Relaxed surfaces of PdCo3Ni4 (R-3m)

Miller indices refer to the conventional cell with roughly a = 5.0 Å, c = 12.3 Å. A slab's termination, or an adsorbate's site, needn't be the most stable one. Unless it was free, the lattice is the bulk crystal's, which may come from another functional.

A (10-11) slab (9 Co, 12 Ni and 3 Pd atoms, net moment 27.3 μB), relaxed in r2SCAN with the first 8 atoms held:
24
Lattice="5.0358 0 0 -2.5179 4.3511 0 0 0 24.5563" pbc="T T F"
Co 1.259 2.165 11.251
Co 3.777 2.165 11.251
Ni 0 4.341 11.251
Ni 2.518 4.341 11.251
Co 0 1.437 13.306
Pd 2.518 1.437 13.306
Ni -1.259 3.612 13.306
Ni 1.259 3.612 13.306
Ni 0 1.431 7.161
Ni 2.518 1.424 7.227
Co -1.316 3.65 7.181
Co 1.316 3.65 7.181
Ni 1.247 0.715 9.202
Ni 3.788 0.715 9.202
Pd 0 2.895 9.179
Co 2.518 2.881 9.197
Ni 0 2.897 15.323
Co 1.211 0.706 15.384
Co 3.825 0.706 15.384
Ni 2.518 2.902 15.364
Ni -1.245 2.168 17.32
Ni 1.245 2.168 17.32
Co 0 4.344 17.26
Pd 2.518 4.336 17.576

A (0001) slab (9 Co, 12 Ni and 3 Pd atoms, net moment 27.4 μB), relaxed in r2SCAN with the first 8 atoms held:
24
Lattice="5.0358 0 0 -2.5179 4.3611 0 0 0 24.5326" pbc="T T F"
Co 1.259 0.727 11.241
Co 3.777 0.727 11.241
Pd 0 2.907 11.241
Co 2.518 2.907 11.241
Ni 0 0 13.292
Ni 2.518 0 13.292
Ni -1.259 2.181 13.292
Ni 1.259 2.181 13.292
Pd 0 0 6.934
Co -1.256 2.182 7.263
Co 1.256 2.182 7.263
Co 0 4.358 7.263
Ni 0 1.428 9.181
Ni 2.518 1.454 9.222
Ni -1.281 3.647 9.181
Ni 1.281 3.647 9.181
Pd 2.518 1.454 15.342
Co 0 1.443 15.357
Co -1.268 3.64 15.357
Co 1.268 3.64 15.357
Ni 0 2.907 17.332
Ni 1.22 0.704 17.375
Ni 3.816 0.704 17.375
Ni 2.518 2.953 17.375

A (11-20) slab (15 Co, 20 Ni and 5 Pd atoms, net moment 45.8 μB), relaxed in r2SCAN:
40
Lattice="5.0271 0 0 -0.0174 7.1155 0 0 0 26.8694" pbc="T T F"
Ni 1.278 1.873 7.344
Co 3.717 1.908 7.368
Pd 5.001 6.997 8.213
Co 2.512 3.594 8.414
Ni 2.512 0.007 8.475
Ni 0.022 3.591 8.507
Ni 3.743 5.35 9.643
Ni 1.242 1.748 9.65
Co 3.815 1.716 9.668
Co 1.231 5.371 9.677
Pd 2.51 3.547 10.907
Co 5 7.089 10.864
Ni -0.006 3.564 10.959
Ni 2.486 7.094 10.952
Ni 1.251 1.767 12.169
Co 3.76 1.764 12.173
Co 1.251 5.317 12.192
Ni 3.757 5.326 12.184
Co 2.498 3.536 13.435
Ni 5.013 3.535 13.435
Pd -0.012 7.112 13.435
Ni 2.496 7.113 13.435
Ni 1.251 1.767 14.7
Co 3.76 1.764 14.697
Co 1.251 5.317 14.677
Ni 3.757 5.326 14.685
Ni -0.006 3.564 15.911
Ni 2.486 7.094 15.917
Pd 2.51 3.547 15.963
Co 5 7.089 16.005
Ni 1.242 1.748 17.219
Co 3.815 1.716 17.202
Co 1.231 5.371 17.193
Ni 3.743 5.35 17.226
Ni 2.512 0.007 18.395
Ni 0.022 3.591 18.362
Co 2.512 3.594 18.455
Pd 5.001 6.997 18.657
Ni 1.278 1.873 19.526
Co 3.717 1.908 19.502

A (01-12) slab (9 Co, 12 Ni and 3 Pd atoms, net moment 27.9 μB), relaxed in r2SCAN with the first 8 atoms held:
24
Lattice="5.0358 0 0 0 5.0271 0 0 0 23.1744" pbc="T T F"
Co 0 2.505 10.698
Pd 2.518 2.505 10.698
Ni 0 5.018 10.698
Ni 2.518 5.018 10.698
Co 1.259 1.244 12.477
Co 3.777 1.244 12.477
Ni 1.259 3.757 12.477
Ni 3.777 3.757 12.477
Pd 0 0.007 6.972
Co 2.518 4.969 7.244
Ni 0 2.524 7.278
Ni 2.518 2.498 7.31
Ni 1.239 1.215 8.907
Ni 3.797 1.215 8.907
Co 1.207 3.779 8.895
Co 3.829 3.779 8.895
Ni 2.518 2.531 14.244
Co 2.518 0.025 14.272
Ni 0 2.486 14.277
Pd 0 4.993 14.304
Ni 1.311 1.289 15.959
Ni 3.725 1.289 15.959
Co 1.305 3.723 16.017
Co 3.731 3.723 16.017
